Relaxed structures: Tl3Cl2I

Films of Tl3Cl2I with (11-20) faces were cut to different thicknesses. Each has the bulk's composition, and bare surfaces. Indices refer to the conventional cell of the ordered crystal (P-6m2). The in-plane lattice was held at the bulk's, and all atoms relaxed.

The (11-20) surface of Tl3Cl2I (P-6m2), 4.6 Å film, relaxed in PBE (GPAW):
12
Lattice="12.3789 0 0 0 7.9414 0 0 0 15.2977" pbc="T T F"
I 0 3.873 6.372
Tl 2.103 6.75 6.594
Tl 10.276 6.75 6.594
Tl 6.189 6.896 6.572
Cl 4.123 1.101 7.327
Cl 8.255 1.101 7.327
Cl 4.123 5.072 7.971
Cl 8.255 5.072 7.971
Tl 2.103 2.779 8.704
Tl 10.276 2.779 8.704
Tl 6.189 2.926 8.725
I 0 7.843 8.926

The (11-20) surface of Tl3Cl2I (P-6m2), 6.9 Å film, relaxed in PBE (GPAW):
18
Lattice="12.3789 0 0 0 7.9414 0 0 0 17.5954" pbc="T T F"
I 0 3.976 6.39
Tl 6.189 6.994 6.481
Tl 2.261 6.562 6.574
Tl 10.118 6.562 6.574
Cl 4.234 1.097 6.817
Cl 8.145 1.097 6.817
Tl 6.189 2.611 8.798
Tl 2.199 2.728 8.798
Tl 10.18 2.728 8.798
Cl 3.958 5.464 8.798
Cl 8.421 5.464 8.798
I 0 7.842 8.798
Cl 4.234 1.097 10.778
Cl 8.145 1.097 10.778
Tl 2.261 6.562 11.021
Tl 10.118 6.562 11.021
Tl 6.189 6.994 11.114
I 0 3.976 11.206

The (11-20) surface of Tl3Cl2I (P-6m2), 9.2 Å film, relaxed in PBE (GPAW):
24
Lattice="12.3789 0 0 0 7.9414 0 0 0 19.8931" pbc="T T F"
I 0 3.996 6.396
Tl 2.281 6.595 6.494
Tl 10.098 6.595 6.494
Tl 6.189 6.843 6.567
Cl 4.251 1.076 7.127
Cl 8.128 1.076 7.127
Cl 4.116 5.339 8.5
Cl 8.263 5.339 8.5
I 0 7.909 8.549
Tl 2.219 2.757 8.718
Tl 10.16 2.757 8.718
Tl 6.189 2.658 8.909
Tl 6.189 6.629 10.984
Tl 2.219 6.728 11.175
Tl 10.16 6.728 11.175
I 0 3.939 11.344
Cl 4.116 1.368 11.393
Cl 8.263 1.368 11.393
Cl 4.251 5.047 12.767
Cl 8.128 5.047 12.767
Tl 6.189 2.873 13.326
Tl 2.281 2.625 13.399
Tl 10.098 2.625 13.399
I 0 0.025 13.497
